Relaxed surfaces of Sr2HfAl2O7 (P-421m)

Miller indices refer to the conventional cell with roughly a = 8.2 Å, c = 5.3 Å. A slab's termination, or an adsorbate's site, needn't be the most stable one. Unless it was free, the lattice is the bulk crystal's, which may come from another functional.

A (201) slab (16 Al, 8 Hf, 56 O and 16 Sr atoms), relaxed in r2SCAN with the first 40 atoms held:
96
Lattice="8.1839 0 0 0 13.4411 0 0 0 28.804" pbc="T T F"
Al 7.057 6.877 12.057
Sr 6.887 3.102 12.215
Sr 5.389 9.743 12.154
O 4.092 11.919 12.189
O 0.692 1.005 12.309
O 5.305 1.119 12.687
O 1.443 11.387 12.652
Hf 4.092 5.967 12.779
Hf 0 12.687 12.779
O 1.214 4.094 12.871
O 5.535 7.267 12.906
O 4.784 4.208 13.249
Sr 2.795 2.11 13.343
O 0 6.735 13.369
Sr 1.297 8.911 13.404
Al 2.965 11.777 13.501
Al 1.127 5.505 13.845
O 2.648 6.425 14.003
O 6.97 9.801 14.192
O 3.4 10.195 14.205
O 7.492 12.688 14.599
O 2.878 13.082 14.612
O 6.74 3.017 14.801
Al 5.219 3.937 14.959
Al 7.057 11.106 15.303
Sr 5.389 0.531 15.4
O 4.092 2.707 15.435
Sr 6.887 7.331 15.461
O 0.692 5.234 15.555
O 1.443 2.175 15.898
O 5.305 5.348 15.933
Hf 0 3.475 16.025
Hf 4.092 10.196 16.025
O 1.214 8.323 16.117
O 5.535 11.496 16.152
O 4.784 8.437 16.495
Sr 2.795 6.34 16.589
O 0 10.964 16.615
Sr 1.297 13.14 16.65
Al 2.965 2.565 16.747
O 5.571 1.847 7.919
O 7.401 4.332 8.336
O 6.641 8.002 8.31
Al 5.206 8.849 8.719
Al 6.759 2.834 8.814
O 3.998 7.682 8.84
Sr 5.598 5.62 9.134
O 0.593 10.203 9.103
Sr 7.098 12.064 9.215
O 5.19 10.377 9.406
Hf 4.326 1.743 9.454
O 1.357 7.021 9.52
Hf 0.009 8.44 9.455
O 7.883 2.139 9.96
O 1.004 12.953 10.018
O 4.884 13.429 10.037
O 2.465 2.123 10.149
O 5.405 3.208 10.099
Sr 0.982 4.597 10.073
Al 2.917 7.461 10.199
Sr 2.619 11.15 10.204
Al 1.018 1.151 10.505
O 3.49 5.923 10.908
O 7.013 5.502 11.056
O 7.395 8.428 11.257
O 2.887 8.779 11.327
O 6.694 12.123 11.649
Al 5.223 13.137 11.738
Al 1.131 9.746 17.066
O 2.602 10.76 17.155
O 6.979 0.663 17.477
O 3.303 1.014 17.547
O 2.921 3.94 17.748
O 7.582 3.519 17.896
Al 5.11 8.291 18.299
Al 7.009 1.981 18.605
Sr 6.711 11.733 18.6
Sr 5.074 4.845 18.731
O 1.313 6.234 18.705
O 6.557 7.318 18.655
O 3.791 7.303 18.844
O 0.792 9.454 18.767
O 5.096 9.93 18.786
Hf 4.101 1.002 19.349
O 5.449 2.421 19.284
Hf 0.234 7.699 19.35
O 1.098 12.506 19.398
Sr 3.006 10.819 19.589
Sr 1.506 3.821 19.67
O 4.685 12.68 19.701
O 8.09 1.76 19.964
Al 2.667 6.608 19.99
Al 1.114 0.593 20.085
O 2.549 1.44 20.494
O 3.309 5.11 20.468
O 1.479 7.595 20.885

A (001) slab (8 Al, 4 Hf, 28 O and 8 Sr atoms), relaxed in r2SCAN:
48
Lattice="8.1839 0 0 0 8.1839 0 0 0 25.9621" pbc="T T F"
Sr 2.891 1.201 8.115
Sr 5.293 6.983 8.115
O 5.142 1.05 8.893
O 3.041 7.133 8.893
O 0.816 1.379 9.229
O 2.713 3.276 9.229
O 5.471 4.908 9.229
O 7.368 6.805 9.229
O 0 4.092 9.354
Al 1.101 2.991 10.003
Al 7.083 5.193 10.003
Hf 0 0 10.323
Hf 4.092 4.092 10.323
Al 5.218 1.126 10.622
Al 2.966 7.058 10.622
O 4.092 0 11.325
O 6.749 0.729 11.41
O 4.821 2.657 11.41
O 3.363 5.527 11.41
O 1.435 7.455 11.41
O 1.231 2.861 11.73
O 6.953 5.323 11.73
Sr 6.902 2.81 12.891
Sr 1.282 5.374 12.891
Sr 2.81 1.282 13.072
Sr 5.374 6.902 13.072
O 5.323 1.231 14.232
O 2.861 6.953 14.232
O 0.729 1.435 14.552
O 2.657 3.363 14.552
O 0 4.092 14.637
O 5.527 4.821 14.552
O 7.455 6.749 14.552
Al 1.126 2.966 15.34
Al 7.058 5.218 15.34
Hf 0 0 15.639
Hf 4.092 4.092 15.639
Al 5.193 1.101 15.959
Al 2.991 7.083 15.959
O 4.092 0 16.608
O 6.805 0.816 16.733
O 4.908 2.713 16.733
O 3.276 5.471 16.733
O 1.379 7.368 16.733
O 1.05 3.041 17.069
O 7.133 5.142 17.069
Sr 6.983 2.891 17.847
Sr 1.201 5.293 17.847

A (100) slab (8 Al, 4 Hf, 28 O and 8 Sr atoms), relaxed in r2SCAN:
48
Lattice="5.3312 0 0 0 8.1839 0 0 0 30.5628" pbc="T T F"
O 0.807 7.22 7.794
O 1.484 3.195 8.217
Al 5.181 2.942 8.349
Sr 2.251 5.486 8.3
O 4.288 1.51 8.518
O 4.245 4.192 9.034
Hf 5.224 8.084 9.162
O 3.945 6.747 9.887
Al 4.812 5.261 10.303
Sr 2.636 2.615 10.457
O 1.063 0.575 10.623
O 1.167 5.391 10.562
O 4 4.678 11.767
Sr 2.595 6.904 12.043
Al 0.242 1.094 12.121
O 3.859 1.15 12.056
O 1.057 2.653 12.437
Hf 5.31 4.119 13.119
O 0.912 0.071 13.353
O 1.029 5.571 13.907
Al 0.209 7.075 14.42
Sr 2.754 1.298 14.548
O 3.825 6.983 14.451
O 4.313 3.348 14.597
Sr 2.577 5.39 16.015
O 1.018 7.44 15.966
O 1.506 2.891 16.112
Al 5.122 2.983 16.142
O 4.302 1.479 16.655
O 4.419 4.163 17.21
Hf 0.021 0.028 17.443
O 4.275 6.745 18.125
Al 5.089 5.186 18.442
Sr 2.736 2.812 18.519
O 1.473 5.242 18.507
O 1.331 0.586 18.796
O 4.268 4.667 19.94
O 4.164 1.3 20.001
Sr 2.695 6.707 20.106
Al 0.519 1.169 20.26
O 1.386 2.655 20.676
Hf 0.107 3.992 21.401
O 1.086 0.1 21.529
O 1.043 5.602 22.045
Al 0.15 7.034 22.214
Sr 3.08 1.394 22.263
O 3.847 7.287 22.345
O 4.524 3.128 22.769

A (101) slab (12 Al, 6 Hf, 42 O and 12 Sr atoms), relaxed in r2SCAN with the first 36 atoms held:
72
Lattice="8.1839 0 0 0 9.7672 0 0 0 30.2877" pbc="T T F"
O 0.692 7.635 11.935
O 6.97 2.628 12.167
Al 2.965 4.721 12.172
O 3.4 2.995 12.31
O 5.305 7.617 12.329
Sr 6.887 9.644 12.543
Sr 2.795 8.334 13.277
O 1.214 0.594 13.492
O 7.492 5.216 13.511
Al 7.057 3.49 13.649
O 2.878 5.583 13.654
O 4.784 0.576 13.886
Hf 4.092 2.391 14.027
O 5.535 3.576 14.579
Sr 5.389 6.161 14.693
O 0 2.92 14.839
Al 1.127 1.602 14.879
O 6.74 8.704 14.954
O 2.648 2.417 15.334
O 4.092 8.201 15.449
Al 5.219 9.519 15.409
Sr 1.297 4.96 15.595
O 1.443 7.545 15.709
Hf 0 8.73 16.261
O 0.692 0.777 16.402
O 6.97 5.538 16.634
Al 2.965 7.631 16.639
O 5.305 0.76 16.796
O 3.4 5.905 16.777
Sr 6.887 2.787 17.01
Sr 2.795 1.477 17.744
O 1.214 3.504 17.959
O 7.492 8.126 17.978
Al 7.057 6.4 18.116
O 2.878 8.493 18.121
O 4.784 3.486 18.353
O 5.643 9.698 8.034
Sr 7.003 7.204 8.46
Al 6.74 0.722 9.221
O 7.412 2.272 9.261
Hf 4.264 9.282 9.448
O 0.81 6.814 9.451
O 4.838 7.47 9.523
O 7.779 9.27 9.923
O 2.393 9.397 10.18
Al 1.014 8.291 10.29
O 5.358 0.701 10.505
Sr 5.541 3.304 10.469
O 6.626 5.677 10.488
O 4.067 5.233 10.978
Al 5.146 6.55 10.999
Sr 0.994 2.088 11.085
O 1.366 4.45 11.424
Hf 0.022 5.812 11.678
Hf 4.114 5.309 18.61
O 5.458 6.671 18.863
Sr 5.086 9.033 19.202
Al 1.055 4.571 19.289
O 8.158 5.888 19.31
O 1.266 0.653 19.782
O 2.534 5.444 19.8
Sr 1.449 7.817 19.818
Al 5.106 2.83 19.997
O 6.485 1.724 20.107
O 3.687 1.851 20.365
Hf 0.172 1.839 20.84
O 0.746 3.651 20.765
O 4.902 4.307 20.837
O 3.32 8.849 21.027
Al 2.648 0.632 21.067
Sr 2.911 3.917 21.828
O 1.551 1.423 22.253
